Relaxed surfaces of YFeRu (Imma)

Miller indices refer to the conventional cell with roughly a = 5.3 Å, b = 5.3 Å, c = 7.5 Å. A slab's termination, or an adsorbate's site, needn't be the most stable one. Unless it was free, the lattice is the bulk crystal's, which may come from another functional.

A (011) slab (12 Fe, 12 Ru and 12 Y atoms, net moment 34.4 μB), relaxed in r2SCAN:
36
Lattice="5.3952 0 0 0 9.0302 0 0 0 28.0729" pbc="T T F"
Fe 0 7.399 7.893
Y 2.698 9.006 8.132
Y 0 4.162 8.226
Fe 0 0.024 9.697
Ru 1.4 2.227 9.8
Ru 3.995 2.227 9.8
Fe 2.698 4.491 9.814
Ru 1.384 6.72 9.754
Ru 4.011 6.72 9.754
Y 2.698 0.007 11.334
Y 0 4.521 11.37
Fe 0 1.509 11.867
Fe 2.698 5.997 11.909
Y 0 7.519 12.395
Y 2.698 2.994 12.489
Ru 1.349 0.755 14.036
Ru 4.046 0.755 14.036
Ru 1.349 5.27 14.036
Ru 4.046 5.27 14.036
Fe 2.698 7.529 14.018
Fe 0 3.01 14.055
Y 0 7.545 15.584
Y 2.698 3.021 15.678
Fe 2.698 0 16.206
Fe 0 4.542 16.164
Y 0 1.502 16.739
Y 2.698 6.018 16.703
Ru 1.314 3.819 18.318
Ru 4.081 3.819 18.318
Fe 0 6.048 18.259
Ru 1.297 8.313 18.273
Ru 4.098 8.313 18.273
Fe 2.698 1.485 18.376
Y 2.698 6.377 19.847
Y 0 1.534 19.941
Fe 2.698 3.14 20.18

A (011) slab (6 Fe, 6 Ru and 6 Y atoms, net moment 17.2 μB), relaxed in r2SCAN with the first 8 atoms held:
18
Lattice="5.2596 0 0 2.4925 4.6315 0 0 0 27.5347" pbc="T T F"
Y 3.868 2.311 11.369
Fe 6.459 3.859 11.908
Y 1.298 0.776 12.446
Ru 3.92 0.771 14.036
Ru 2.536 3.087 14.036
Fe 5.166 3.087 14.036
Y 1.282 0.766 15.627
Fe 3.873 2.314 16.165
Fe 1.32 0.789 7.931
Y 3.951 2.36 8.131
Ru 6.511 2.338 9.788
Ru 5.144 4.625 9.788
Fe 7.73 4.618 9.776
Y 6.459 3.859 16.711
Ru 5.149 1.429 18.273
Fe 2.561 1.53 18.293
Ru 3.698 3.857 18.273
Y 6 3.585 19.83

A (101) slab (12 Fe, 12 Ru and 12 Y atoms, net moment 35.8 μB), relaxed in r2SCAN:
36
Lattice="5.2596 0 0 -0.088 9.0585 0 0 0 28.3612" pbc="T T F"
Ru 3.892 8.326 7.962
Y 1.198 6.806 8.108
Y 4.012 2.279 8.186
Ru 2.589 0.03 9.831
Ru 0.033 4.478 9.762
Fe 3.884 6.734 9.835
Fe 0.02 0.03 9.861
Fe 1.302 2.29 9.897
Fe 2.596 4.516 9.856
Y 1.212 6.801 11.441
Y 3.89 2.299 11.458
Ru 1.247 0.795 12.026
Ru 3.829 5.313 11.976
Y 1.189 3.833 12.55
Y 3.776 8.346 12.537
Fe 2.499 1.584 14.196
Ru 5.12 1.585 14.18
Fe 3.785 3.844 14.181
Ru 2.451 6.104 14.182
Fe 5.071 6.104 14.166
Fe 1.112 8.374 14.181
Y 1.122 3.855 15.811
Y 3.706 8.401 15.824
Ru 1.064 6.894 16.335
Ru 3.741 2.376 16.385
Y 1.099 0.888 16.92
Y 3.681 5.39 16.903
Fe 3.687 0.955 18.526
Fe 4.975 3.172 18.505
Fe 1.009 5.399 18.464
Fe 2.291 7.659 18.5
Ru 4.981 7.659 18.53
Ru 2.278 3.211 18.599
Y 3.559 5.41 20.175
Y 1.113 0.883 20.253
Ru 3.591 8.422 20.399

A (001) slab (12 Fe, 12 Ru and 12 Y atoms, net moment 36.2 μB), relaxed in r2SCAN:
36
Lattice="5.2154 0 0 0 10.7903 0 0 0 26.3578" pbc="T T F"
Fe 0.007 0.009 7.853
Fe 2.601 0.009 7.853
Y 1.304 2.738 8.431
Y 1.304 8.058 8.415
Ru 3.912 1.461 9.445
Ru 3.912 9.34 9.426
Ru 3.912 4.127 9.596
Ru 3.912 6.653 9.582
Y 1.304 10.788 10.414
Y 1.304 5.393 10.461
Fe 0.013 2.729 11.319
Fe 2.594 2.729 11.319
Fe 0.014 8.059 11.275
Fe 2.594 8.059 11.275
Y 3.912 0.015 12.211
Y 3.912 5.38 12.31
Ru 1.304 9.43 13.141
Ru 1.304 1.349 13.179
Ru 1.304 4.058 13.217
Ru 1.304 6.744 13.179
Y 3.912 8.108 14.048
Y 3.912 2.682 14.147
Fe 0.013 10.759 15.039
Fe 2.594 10.759 15.039
Fe 0.014 5.429 15.083
Fe 2.594 5.429 15.083
Y 1.304 2.7 15.944
Y 1.304 8.095 15.897
Ru 3.912 6.835 16.776
Ru 3.912 9.36 16.762
Ru 3.912 1.237 16.913
Ru 3.912 4.148 16.932
Y 1.304 5.43 17.943
Y 1.304 10.75 17.927
Fe 0.007 2.688 18.504
Fe 2.601 2.688 18.504

A (103) slab (20 Fe, 20 Ru and 20 Y atoms, net moment 62.7 μB), relaxed in r2SCAN:
60
Lattice="9.2671 0 0 2.9352 10.0093 0 0 0 26.4813" pbc="T T F"
Ru 2.298 0.691 7.93
Y 8.287 4.288 8.341
Y 9.725 9.459 8.329
Fe 4.471 1.379 8.891
Ru 9.259 1.359 8.926
Y 2.26 3.444 8.874
Fe 5.356 3.846 8.938
Fe 6.102 6.368 8.917
Ru 10.551 6.417 8.933
Y 3.69 8.4 8.865
Fe 6.692 8.939 8.879
Ru 6.838 2.061 9.802
Ru 8.277 7.098 9.806
Y 3.635 5.734 10.722
Y 2.166 0.716 10.772
Fe 8.37 0.238 10.946
Fe 10.58 7.801 10.948
Ru 4.427 2.798 11.021
Fe 9.128 2.778 10.955
Fe 9.841 5.241 10.955
Ru 5.879 7.766 11.019
Y 6.787 4.805 11.292
Y 8.24 9.812 11.274
Ru 2.105 3.465 12.108
Ru 3.566 8.456 12.105
Y 6.766 2.092 12.917
Y 8.231 7.1 12.935
Fe 3.666 1.643 13.241
Ru 9.037 4.138 13.245
Fe 4.397 4.151 13.228
Fe 5.134 6.647 13.241
Ru 10.497 9.157 13.236
Fe 5.87 9.143 13.253
Y 2.036 6.194 13.546
Y 0.566 1.193 13.564
Ru 6.701 4.838 14.376
Ru 8.162 9.829 14.373
Y 2.027 3.482 15.208
Y 3.48 8.49 15.189
Ru 2.904 0.487 15.461
Fe 7.471 0.507 15.526
Fe 8.229 3.047 15.535
Ru 4.388 5.528 15.463
Fe 8.955 5.494 15.534
Fe 9.693 8.054 15.527
Y 5.166 2.569 15.709
Y 6.632 7.56 15.759
Ru 0.494 1.224 16.68
Ru 1.99 6.196 16.676
Ru 8.983 6.877 17.548
Fe 4.911 9.448 17.543
Fe 2.861 1.906 17.591
Ru 7.34 1.926 17.555
Fe 3.575 4.355 17.603
Y 6.577 4.894 17.617
Fe 4.165 6.926 17.564
Y 8.007 9.851 17.607
Y 11.247 9.006 18.141
Y 9.809 3.835 18.152
Ru 5.034 2.594 18.552

A (121) slab (20 Fe, 20 Ru and 20 Y atoms, net moment 60.8 μB), relaxed in r2SCAN:
60
Lattice="9.1352 0 0 2.7626 10.1499 0 0 0 26.4856" pbc="T T F"
Ru 9.662 9.501 7.957
Y 4.877 8.077 8.346
Y 3.534 2.888 8.365
Y 6.913 2.057 8.813
Fe 0.015 0.052 8.885
Fe 1.47 5.103 8.889
Fe 5.821 5.08 8.908
Y 8.221 7.142 8.869
Fe 7.386 10.113 8.873
Ru 0.741 2.607 9.003
Ru 11.175 7.652 8.953
Ru 2.319 0.618 9.866
Ru 3.672 5.753 9.874
Y 8.261 4.342 10.72
Y 9.631 9.448 10.773
Ru 5.246 3.806 10.928
Fe 5.948 6.432 10.936
Fe 4.572 1.344 10.967
Fe 9.13 1.367 11.025
Fe 10.483 6.432 11.015
Ru 6.623 8.903 10.973
Y 2.253 3.43 11.294
Y 3.622 8.502 11.294
Ru 6.845 2.024 12.092
Ru 8.212 7.077 12.088
Y 2.339 0.604 12.959
Y 3.722 5.681 12.974
Ru 8.445 0.142 13.243
Fe 4.567 2.677 13.246
Fe 9.138 2.689 13.235
Ru 9.826 5.217 13.243
Fe 5.949 7.757 13.24
Fe 10.514 7.745 13.25
Y 6.795 4.754 13.511
Y 8.177 9.831 13.526
Ru 2.305 3.358 14.398
Ru 3.672 8.41 14.394
Y 6.895 1.933 15.192
Y 8.263 7.005 15.191
Ru 3.894 1.532 15.512
Fe 4.568 4.002 15.55
Fe 9.169 4.002 15.47
Fe 5.944 9.091 15.518
Fe 10.522 9.067 15.461
Ru 5.27 6.628 15.558
Y 0.886 0.987 15.712
Y 2.256 6.093 15.766
Ru 6.845 4.681 16.612
Ru 8.197 9.816 16.62
Ru 8.476 2.783 17.532
Ru 9.775 7.828 17.482
Fe 7.739 0.233 17.601
Fe 3.131 0.322 17.612
Y 2.296 3.293 17.616
Fe 9.047 5.332 17.597
Fe 4.695 5.354 17.578
Y 3.603 8.377 17.672
Y 5.64 2.358 18.14
Y 6.982 7.546 18.121
Ru 0.855 0.934 18.529
